Relaxed surfaces of CaYO2 (R-3m)

Miller indices refer to the conventional cell with roughly a = 3.4 Å, c = 16.4 Å. A slab's termination, or an adsorbate's site, needn't be the most stable one. Unless it was free, the lattice is the bulk crystal's, which may come from another functional.

A (01-12) slab (12 Ca, 24 O and 12 Y atoms), relaxed in r2SCAN:
48
Lattice="6.7294 0 0 3.3647 5.923 0 0 0 31.8163" pbc="T T F"
Ca 3.365 5.85 7.001
Y 6.73 3.818 7.647
Ca 3.364 1.906 8.303
O 5.232 3.069 9.07
O 8.227 3.069 9.071
O 6.729 5.591 9.094
O 3.364 5.811 9.238
Ca 6.729 1.873 10.349
Y 5.024 4.876 10.343
Y 8.433 4.877 10.343
O 6.729 3.941 11.755
O 3.364 4.058 11.804
O 1.606 0.751 11.887
O 5.123 0.751 11.887
Ca 1.707 2.837 13.09
Ca 5.022 2.837 13.09
Y 6.729 5.857 13.196
Y 3.365 5.834 13.251
O 3.365 1.901 14.432
O 6.729 1.876 14.495
O 5.041 4.804 14.482
O 8.418 4.804 14.482
Y 1.744 0.861 15.908
Y 4.985 0.861 15.908
Ca 3.365 3.802 15.925
Ca 6.729 3.844 15.891
O 1.676 2.841 17.334
O 5.053 2.841 17.334
O 3.365 5.769 17.322
O 6.729 5.745 17.384
Y 3.365 1.789 18.62
Y 6.73 1.812 18.565
Ca 5.072 4.809 18.727
Ca 8.387 4.809 18.727
O 1.607 0.972 19.929
O 5.123 0.972 19.929
O 6.73 3.587 20.012
O 3.365 3.705 20.061
Y 1.661 2.769 21.473
Y 5.07 2.77 21.474
Ca 3.365 5.772 21.468
O 6.73 1.834 22.579
O 3.365 2.054 22.722
O 4.862 4.576 22.747
O 8.597 4.576 22.746
Ca 6.73 5.739 23.513
Y 3.364 3.828 24.17
Ca 6.729 1.796 24.816

A (01-12) slab with Y2O4 beyond the crystal's formula (6 Ca, 16 O and 8 Y atoms), relaxed in r2SCAN:
30
Lattice="5.923 0 0 0 6.7294 0 0 0 26.3109" pbc="T T F"
Y 1.975 0 7.688
Ca 4.007 3.365 8.327
O 2.832 1.481 8.978
O 2.832 5.248 8.978
O 0.332 0 9.19
O 0.011 3.365 9.409
Ca 4.116 0 10.282
Y 1.054 1.751 10.335
Y 1.054 4.979 10.335
O 2.065 0 11.806
O 1.886 3.365 11.819
O 5.168 1.534 11.891
O 5.168 5.195 11.891
Y 5.91 3.365 13.072
Y 0.202 0 13.239
Ca 3.056 1.682 13.155
Ca 3.056 5.047 13.155
O 0.944 1.831 14.419
O 0.944 4.899 14.419
O 4.226 0 14.492
O 4.047 3.365 14.505
Y 5.057 1.614 15.976
Ca 1.995 3.365 16.029
Y 5.057 5.115 15.976
O 0.178 0 16.902
O 5.78 3.365 17.121
O 3.28 1.884 17.333
O 3.28 4.846 17.333
Ca 2.105 0 17.984
Y 4.137 3.365 18.623

A (01-12) slab with Ca6O4 beyond the crystal's formula (12 Ca, 16 O and 6 Y atoms), relaxed in r2SCAN:
34
Lattice="5.923 0 0 0 6.7294 0 0 0 29.0636" pbc="T T F"
Ca 5.426 3.177 7.627
Ca 1.743 0.173 8.176
O 0.871 2.003 9
O 4.077 3.354 9.351
Y 2.132 3.301 10.224
Ca 5.025 1.635 10.398
Ca 4.901 5.111 10.401
O 0.164 3.353 11.817
O 2.975 1.823 11.887
O 3.027 4.909 11.912
O 5.878 0.017 11.962
Y 1.093 5.072 13.047
Ca 3.944 0.004 13.122
Y 1.072 1.667 13.1
Ca 4.052 3.359 13.191
O 1.979 3.377 14.499
O 1.96 6.718 14.491
O 5.089 1.67 14.565
O 5.108 5.058 14.572
Ca 3.016 1.688 15.873
Ca 3.124 5.043 15.942
Y 0.073 3.38 15.964
Y 0.051 6.705 16.017
O 1.19 5.03 17.102
O 4.04 0.138 17.151
O 0.98 1.694 17.247
O 4.092 3.224 17.176
Ca 2.042 3.412 18.666
Ca 2.167 6.665 18.663
Y 4.935 1.746 18.839
O 2.99 1.693 19.713
O 0.273 3.044 20.063
Ca 5.324 4.874 20.888
Ca 1.642 1.87 21.436

A (01-12) slab with Ca6O2 beyond the crystal's formula (12 Ca, 14 O and 6 Y atoms), relaxed in r2SCAN:
32
Lattice="3.3647 0 0 0 11.8459 0 0 0 29.0636" pbc="T T F"
Ca 1.682 6.129 7.217
Ca 0 9.705 7.193
O 0 9.913 9.348
Y 0 7.878 10.188
Ca 1.682 10.98 10.298
Ca 1.682 4.653 10.457
O 1.682 8.881 11.804
O 0 0.036 11.924
O 0 5.924 11.88
O 1.682 3.104 12.134
Y 1.682 1.136 13.01
Y 1.682 6.943 13.05
Ca 0 9.913 13.1
Ca 0 4.035 13.264
O 0 7.887 14.413
O 0 1.925 14.514
O 1.682 11.065 14.55
O 1.682 5.104 14.65
Ca 1.682 8.955 15.799
Ca 1.682 3.077 15.964
Y 0 6.048 16.014
Y 0 0.009 16.054
O 0 9.887 16.929
O 1.682 1.108 17.14
O 1.682 7.067 17.184
O 0 4.109 17.26
Ca 0 8.338 18.607
Ca 0 2.01 18.765
Y 1.682 5.112 18.875
O 1.682 3.078 19.716
Ca 0 6.861 21.847
Ca 1.682 3.285 21.871

A (01-12) slab with Ca2O2 beyond the crystal's formula (6 Ca, 10 O and 4 Y atoms), relaxed in r2SCAN:
20
Lattice="3.3647 0 0 0 5.923 0 0 0 29.0636" pbc="T T F"
Ca 0 5.53 7.666
O 1.682 0.936 9.157
O 0 4.055 9.318
Y 0 2.064 10.153
Ca 1.682 4.982 10.485
O 1.682 2.911 11.713
O 0 0.167 11.817
Y 1.682 1.063 13.177
Ca 0 4.01 13.161
O 0 2.054 14.532
O 1.682 5.014 14.531
Y 0 0.082 15.887
Ca 1.682 3.058 15.902
O 1.682 0.978 17.247
O 0 4.157 17.35
Ca 0 2.085 18.578
Y 1.682 5.003 18.911
O 1.682 3.012 19.746
O 0 0.208 19.907
Ca 1.682 1.537 21.398
